Relaxed point defects in Ca4MgSn3 (I4/mcm)

Each is one defect in a periodic cell, named by the atoms that it adds and removes. Nearby atoms may have rearranged, and its site needn't be the most stable one. Unless it was free, the lattice is the bulk crystal's, which may come from another functional.

One Ca vacancy (Ca23Mg6Sn18), relaxed in r2SCAN:
47
Lattice="0 12.2958 0 6.1479 -6.1479 9.0646 24.5915 0 18.1292" pbc="T T T"
Ca 2.671 1.07 2.926
Ca 3.496 7.182 3.026
Sn 6.16 6.19 4.59
Sn 4.286 1.882 6.035
Ca 7.202 3.464 6.045
Ca 5.22 8.86 6.228
Mg 6.142 -0.005 7.538
Sn 6.134 6.076 7.61
Ca 9.356 -1.296 9.065
Sn 8.013 1.793 9.065
Ca 11.265 2.647 9.065
Ca 8.842 5.077 9.065
Sn 10.513 7.95 9.065
Sn 12.261 -0.008 10.576
Mg 12.332 6.129 10.571
Ca 11.284 -2.648 12.12
Ca 14.982 -1.004 12.116
Ca 13.296 2.689 12.105
Sn 10.43 4.307 12.088
Ca 15.751 5.153 12.052
Sn 14.177 8.039 12.078
Mg 12.286 -6.124 13.578
Mg 18.434 0.024 13.616
Sn 14.184 4.337 14.981
Sn 16.578 -1.841 15.106
Sn 20.325 1.891 15.116
Ca 17.432 3.5 15.073
Ca 15.792 7.182 15.104
Ca 19.444 8.836 15.089
Ca 14.967 1.07 15.203
Mg 18.48 -0.019 16.623
Sn 18.409 6.139 16.618
Sn 20.302 -1.885 18.129
Ca 21.874 1.011 18.129
Ca 19.473 3.504 18.129
Sn 22.714 4.34 18.129
Ca 21.055 7.187 18.129
Ca 23.552 9.516 18.129
Sn 24.577 -0.072 19.584
Mg 24.585 6.143 19.656
Ca 23.664 2.713 20.966
Ca 25.645 -2.684 21.149
Sn 22.73 -4.266 21.159
Sn 26.48 4.337 21.277
Sn 24.604 0.042 22.603
Ca 27.278 -1.004 24.143
Ca 28.047 5.153 24.207

One Mg vacancy (Ca24Mg5Sn18), relaxed in r2SCAN:
47
Lattice="0 12.2958 0 6.1479 -6.1479 9.0646 24.5915 0 18.1292" pbc="T T T"
Ca 2.762 0.879 3.022
Ca 3.499 7.271 3.015
Sn 6.089 6.119 4.525
Sn 4.241 1.908 5.987
Ca 7.161 3.469 6.037
Ca 5.127 8.81 6.002
Sn 8.005 10.439 6.011
Mg 6.13 0.018 7.539
Sn 6.175 6.132 7.555
Ca 7.166 -3.511 8.921
Ca 9.659 -1.018 8.921
Sn 8.005 1.853 9.075
Ca 11.28 2.657 9.097
Ca 8.836 5.152 9.064
Sn 10.381 8.063 9.129
Sn 12.228 -0.037 10.578
Mg 12.293 6.151 10.578
Ca 11.417 -2.761 12.087
Ca 14.915 -1.026 12.087
Ca 13.283 2.666 12.067
Sn 10.452 4.264 12.077
Ca 15.778 5.162 12.067
Sn 14.18 7.992 12.077
Mg 18.29 0.154 13.614
Mg 12.294 6.15 13.578
Sn 16.628 -1.852 15.046
Sn 20.296 1.816 15.046
Ca 14.946 1.019 15.088
Ca 17.425 3.498 15.088
Ca 15.782 7.169 15.066
Ca 19.458 8.77 15.271
Mg 18.449 -0.005 16.627
Sn 18.46 6.122 16.619
Ca 19.44 3.46 18.129
Sn 22.739 4.291 18.14
Sn 20.289 -1.845 18.151
Ca 21.935 1.016 18.162
Ca 21.093 7.173 18.151
Ca 23.567 9.646 18.151
Sn 24.629 0.068 19.643
Sn 24.658 6.082 19.714
Sn 22.682 -4.237 21.094
Ca 23.469 2.65 21.145
Ca 25.618 -2.618 21.151
Sn 24.621 0.06 22.654
Ca 27.271 -1.012 24.166
Ca 28.118 5.134 24.336

One Sn vacancy (Ca24Mg6Sn17), relaxed in r2SCAN:
47
Lattice="0 12.2958 0 6.1479 -6.1479 9.0646 24.5915 0 18.1292" pbc="T T T"
Ca 3.505 7.14 3.042
Ca 2.765 1.051 3.053
Sn 6.148 6.148 4.641
Sn 4.299 1.849 6.043
Sn 7.997 10.447 6.043
Ca 7.183 3.494 6.096
Ca 5.112 8.802 6.096
Mg 6.148 0 7.557
Sn 6.148 6.148 7.802
Ca 7.199 -3.383 9.033
Ca 9.653 -0.992 9.044
Ca 11.304 2.643 9.044
Ca 8.913 5.097 9.033
Sn 8.006 1.881 9.092
Sn 10.415 8.006 9.092
Sn 12.296 0 10.575
Mg 12.296 6.148 10.575
Ca 11.304 -2.643 12.107
Ca 14.939 -0.992 12.107
Ca 13.288 2.643 12.107
Sn 10.415 4.29 12.059
Ca 15.679 5.097 12.117
Sn 14.176 8.006 12.059
Mg 12.296 6.148 13.594
Sn 16.594 -1.849 15.108
Sn 20.293 1.849 15.108
Ca 17.408 3.494 15.055
Ca 15.789 7.183 15.055
Ca 19.479 8.802 15.055
Ca 14.95 1.035 15.161
Sn 18.444 6.148 16.509
Mg 18.444 0 16.622
Ca 21.827 1.051 18.098
Ca 19.436 3.505 18.109
Ca 21.086 7.14 18.109
Ca 23.541 9.531 18.098
Sn 20.324 -1.858 18.156
Sn 22.734 4.267 18.156
Mg 24.592 6.148 19.64
Sn 22.734 -4.267 21.124
Sn 26.449 4.267 21.124
Ca 25.642 -2.765 21.182
Ca 23.541 2.765 21.182
Sn 24.592 0 22.414
Mg 24.592 6.148 22.658
Ca 27.246 -1.035 24.119
Ca 28.085 5.112 24.225
